Relaxed surfaces of InTe4Ca3 (P4/nmm)

Miller indices refer to the conventional cell with roughly a = 4.5 Å, c = 25.4 Å. A slab's termination, or an adsorbate's site, needn't be the most stable one. Unless it was free, the lattice is the bulk crystal's, which may come from another functional.

A (001) slab (6 Ca, 2 In and 8 Te atoms), relaxed in r2SCAN:
16
Lattice="4.4607 0 0 0 4.4607 0 0 0 37.5335" pbc="T T F"
Te 1.115 1.115 7.464
In 3.346 3.346 7.712
Ca 1.115 1.115 10.695
Te 3.346 3.346 10.781
Te 1.115 1.115 13.947
Ca 3.346 3.346 13.988
Ca 1.115 1.115 17.155
Te 3.346 3.346 17.175
Te 1.115 1.115 20.359
Ca 3.346 3.346 20.378
Ca 1.115 1.115 23.546
Te 3.346 3.346 23.586
Te 1.115 1.115 26.752
Ca 3.346 3.346 26.838
In 1.115 1.115 29.822
Te 3.346 3.346 30.069

A (110) slab (24 Ca, 8 In and 32 Te atoms), relaxed in r2SCAN:
64
Lattice="6.3084 0 0 0 25.7956 0 0 0 24.4825" pbc="T T F"
Te 0 4.96 7.382
Te 3.154 8.131 7.372
Te 0 11.312 7.361
Te 3.154 14.484 7.361
Te 0 17.664 7.372
Te 3.154 20.836 7.382
Ca 3.154 4.962 7.62
Ca 0 8.138 7.586
Ca 3.154 11.308 7.578
Ca 0 14.487 7.578
Ca 3.154 17.658 7.586
Ca 0 20.834 7.62
Te 3.154 1.703 7.698
In 0 1.76 7.717
In 3.154 24.035 7.717
Te 0 24.093 7.698
Ca 0 4.923 10.569
Ca 3.154 8.131 10.587
Ca 0 11.304 10.582
Ca 3.154 14.492 10.582
Ca 0 17.665 10.587
Ca 3.154 20.873 10.569
Te 0 1.66 10.734
In 3.154 1.764 10.665
Te 3.154 4.917 10.718
Te 0 8.117 10.694
Te 3.154 11.309 10.688
Te 0 14.487 10.688
Te 3.154 17.678 10.694
Te 0 20.879 10.718
In 0 24.032 10.665
Te 3.154 24.136 10.734
Te 3.154 1.66 13.748
Te 0 24.136 13.748
In 0 1.764 13.818
Te 0 4.917 13.765
Te 3.154 8.117 13.788
Te 0 11.309 13.794
Te 3.154 14.487 13.794
Te 0 17.678 13.788
Te 3.154 20.879 13.765
In 3.154 24.032 13.818
Ca 3.154 4.923 13.914
Ca 0 8.131 13.896
Ca 3.154 11.304 13.901
Ca 0 14.492 13.901
Ca 3.154 17.665 13.896
Ca 0 20.873 13.914
Te 0 1.703 16.784
In 3.154 1.76 16.765
In 0 24.035 16.765
Te 3.154 24.093 16.784
Ca 0 4.962 16.863
Ca 3.154 8.138 16.897
Ca 0 11.308 16.904
Ca 3.154 14.487 16.904
Ca 0 17.658 16.897
Ca 3.154 20.834 16.863
Te 3.154 4.96 17.101
Te 0 8.131 17.111
Te 3.154 11.312 17.122
Te 0 14.484 17.122
Te 3.154 17.664 17.111
Te 0 20.836 17.101

A (111) slab (24 Ca, 8 In and 32 Te atoms), relaxed in r2SCAN:
64
Lattice="6.3084 0 0 3.1542 25.9878 0 0 0 27.1451" pbc="T T F"
Te 3.154 1.46 7.686
In 6.308 1.75 7.767
Te 6.308 4.781 7.821
Ca 3.154 4.677 8.078
Te 3.154 7.884 8.173
Ca 6.308 7.905 8.407
Te 6.308 11.062 8.543
Ca 3.154 11.015 8.76
Te 3.154 14.204 8.912
Ca 6.308 14.184 9.13
Te 6.308 17.372 9.289
Ca 3.154 17.328 9.511
Te 3.154 20.534 9.696
Ca 6.308 20.478 9.91
In 3.154 23.611 10.435
Te 6.308 23.734 10.423
In 3.154 0.943 10.582
Te 6.308 1.094 10.703
Ca 6.308 4.324 11.01
Te 3.154 4.284 11.12
Ca 3.154 7.475 11.366
Te 6.308 7.485 11.482
Ca 6.308 10.659 11.744
Te 3.154 10.642 11.845
Ca 3.154 13.819 12.113
Te 6.308 13.811 12.214
Ca 6.308 16.986 12.491
Te 3.154 16.975 12.591
Ca 3.154 20.159 12.883
Te 6.308 20.172 12.976
In 6.308 23.341 13.395
Te 3.154 23.377 13.459
Te 3.154 0.696 13.686
In 6.308 0.732 13.75
Te 6.308 3.901 14.169
Ca 3.154 3.915 14.262
Te 3.154 7.099 14.554
Ca 6.308 7.088 14.655
Te 6.308 10.263 14.931
Ca 3.154 10.255 15.032
Te 3.154 13.432 15.3
Ca 6.308 13.415 15.401
Te 6.308 16.588 15.663
Ca 3.154 16.598 15.779
Te 3.154 19.789 16.025
Ca 6.308 19.749 16.135
Te 6.308 22.98 16.442
In 3.154 23.131 16.563
Te 6.308 0.339 16.722
In 3.154 0.462 16.71
Ca 6.308 3.596 17.236
Te 3.154 3.539 17.449
Ca 3.154 6.746 17.634
Te 6.308 6.702 17.856
Ca 6.308 9.889 18.015
Te 3.154 9.869 18.233
Ca 3.154 13.058 18.385
Te 6.308 13.012 18.602
Ca 6.308 16.168 18.738
Te 3.154 16.189 18.972
Ca 3.154 19.397 19.067
Te 6.308 19.293 19.324
In 6.308 22.324 19.378
Te 3.154 22.613 19.459

A (112) slab (24 Ca, 8 In and 32 Te atoms), relaxed in r2SCAN with the first 32 atoms held:
64
Lattice="6.3084 0 0 0 26.5558 0 0 0 29.5598" pbc="T T F"
Te 0 6.74 12.107
Ca 3.154 6.738 12.107
Ca 0 19.925 12.084
Te 3.154 19.948 12.09
Te 3.154 9.849 12.868
Ca 0 9.85 12.868
Te 0 23.088 12.858
In 3.154 23.078 12.855
Te 0 12.96 13.628
Ca 3.154 12.959 13.628
In 0 26.287 13.64
Te 3.154 26.277 13.638
Te 0 2.861 14.406
Ca 3.154 2.885 14.412
Ca 0 16.071 14.389
Te 3.154 16.07 14.389
Ca 3.154 19.175 15.148
Ca 0 5.989 15.171
Te 3.154 5.99 15.171
Te 0 19.199 15.154
Te 0 9.1 15.931
Ca 3.154 9.101 15.932
In 0 22.329 15.919
Te 3.154 22.339 15.922
Ca 0 12.21 16.692
Te 3.154 12.211 16.692
Te 0 25.527 16.702
In 3.154 25.538 16.704
Ca 0 2.136 17.475
Te 3.154 2.112 17.47
Te 0 15.321 17.453
Ca 3.154 15.322 17.453
Te 3.154 1.235 7.727
In 0 1.499 7.858
Te 0 4.514 8.209
Ca 3.154 4.411 8.369
Te 3.154 7.552 8.949
Ca 0 7.568 9.136
Te 0 10.668 9.708
Ca 3.154 10.619 9.873
Te 3.154 13.751 10.469
Ca 0 13.725 10.63
Te 0 0.457 10.666
In 3.154 0.739 10.656
Te 0 16.858 11.213
Ca 0 3.626 11.316
Te 3.154 3.674 11.372
Ca 3.154 16.82 11.393
Ca 3.154 5.24 18.167
Ca 0 18.434 18.244
Te 3.154 18.387 18.188
Te 0 5.202 18.346
Ca 0 8.335 18.93
In 3.154 21.321 18.904
Te 0 21.603 18.894
Te 3.154 8.309 19.091
Ca 3.154 11.442 19.687
Te 0 11.392 19.852
Ca 0 14.493 20.423
Te 3.154 14.509 20.611
Ca 3.154 17.649 21.19
Te 0 17.546 21.351
In 0 20.561 21.702
Te 3.154 20.825 21.833

A (113) slab (24 Ca, 8 In and 32 Te atoms), relaxed in r2SCAN with the first 40 atoms held:
64
Lattice="6.3084 0 0 3.1542 27.4764 0 0 0 31.657" pbc="T T F"
Te 3.154 13.069 11.938
Ca 6.308 13.068 11.938
Ca 3.154 5.969 12.693
Te 6.308 5.971 12.694
Ca 3.154 16.076 13.041
Te 6.308 16.075 13.041
In 3.154 26.312 13.436
Te 6.308 26.302 13.432
Te 3.154 8.976 13.796
Ca 6.308 8.977 13.797
Te 3.154 19.099 14.15
Ca 6.308 19.076 14.142
Te 6.308 1.86 14.546
Ca 3.154 1.883 14.554
Ca 3.154 11.982 14.899
Te 6.308 11.983 14.899
In 3.154 22.124 15.26
Te 6.308 22.134 15.263
Te 3.154 4.884 15.655
Ca 6.308 4.883 15.655
Te 3.154 14.988 16.002
Ca 6.308 14.99 16.002
Te 3.154 25.215 16.394
In 6.308 25.225 16.397
Ca 3.154 7.891 16.758
Te 6.308 7.89 16.758
Ca 3.154 17.99 17.103
Te 6.308 18.012 17.111
Te 3.154 0.774 17.507
Ca 6.308 0.797 17.515
Te 3.154 10.897 17.861
Ca 6.308 10.896 17.86
Te 3.154 21.048 18.225
In 6.308 21.037 18.221
Ca 3.154 3.797 18.616
Te 6.308 3.798 18.616
Ca 3.154 13.903 18.964
Te 6.308 13.902 18.963
Te 3.154 6.803 19.719
Ca 6.308 6.805 19.719
Te 3.154 0.915 7.809
In 6.308 1.21 7.884
Te 6.308 4.17 8.563
Ca 3.154 4.04 8.717
Te 3.154 7.104 9.635
Ca 6.308 7.103 9.83
Te 3.154 27.346 10.537
In 3.154 0.139 10.671
Te 6.308 10.134 10.717
Ca 3.154 10.044 10.906
Ca 6.308 2.949 11.565
Te 3.154 2.994 11.618
Te 3.154 16.878 20.039
Ca 6.308 16.924 20.092
Ca 3.154 9.829 20.751
Te 6.308 9.739 20.94
In 3.154 19.733 20.986
Te 6.308 20.003 21.12
Ca 6.308 12.769 21.827
Te 3.154 12.769 22.022
Ca 3.154 15.833 22.94
Te 6.308 15.703 23.094
In 6.308 18.663 23.773
Te 3.154 18.957 23.848

A (112) slab (24 Ca, 8 In and 32 Te atoms), relaxed in r2SCAN:
64
Lattice="6.3084 0 0 0 26.5558 0 0 0 26.5153" pbc="T T F"
Te 0 14.669 7.246
Ca 3.154 14.824 7.539
Te 3.154 1.217 7.69
In 0 1.485 7.801
Te 3.154 17.794 8.099
Te 0 4.479 8.251
Ca 0 17.624 8.276
Ca 3.154 4.338 8.49
Te 0 20.78 8.872
Te 3.154 7.481 9.004
Ca 3.154 20.748 9.102
Ca 0 7.479 9.231
Te 0 10.549 9.757
Ca 3.154 10.453 9.992
In 0 23.703 9.997
Te 3.154 23.841 9.99
Ca 0 13.686 10.268
Te 3.154 13.656 10.406
In 3.154 0.418 10.522
Te 0 0.522 10.653
Ca 3.154 16.848 11.194
Te 0 16.804 11.27
Ca 0 3.665 11.368
Te 3.154 3.606 11.471
Ca 0 19.937 11.966
Ca 3.154 6.737 12.141
Te 3.154 19.952 12.074
Te 0 6.74 12.251
Ca 0 9.862 12.894
In 3.154 23.053 12.888
Te 3.154 9.819 13.028
Te 0 23.055 12.951
Te 0 12.991 13.487
Ca 3.154 12.947 13.622
In 0 26.312 13.627
Te 3.154 26.311 13.564
Te 3.154 16.07 14.265
Te 0 2.858 14.441
Ca 0 16.072 14.374
Ca 3.154 2.873 14.55
Te 0 19.204 15.045
Ca 3.154 19.144 15.148
Te 3.154 6.006 15.245
Ca 0 5.961 15.322
Te 3.154 22.287 15.863
In 0 22.391 15.993
Te 0 9.153 16.109
Ca 3.154 9.124 16.247
Ca 0 12.357 16.524
Te 0 25.524 16.525
In 3.154 25.663 16.518
Te 3.154 12.261 16.758
Ca 3.154 15.331 17.284
Ca 0 2.062 17.413
Te 0 15.329 17.511
Te 3.154 2.029 17.643
Ca 0 18.471 18.025
Ca 3.154 5.185 18.239
Te 3.154 18.33 18.264
Te 0 5.015 18.416
In 3.154 21.325 18.715
Te 0 21.592 18.825
Ca 0 7.985 18.976
Te 3.154 8.14 19.27
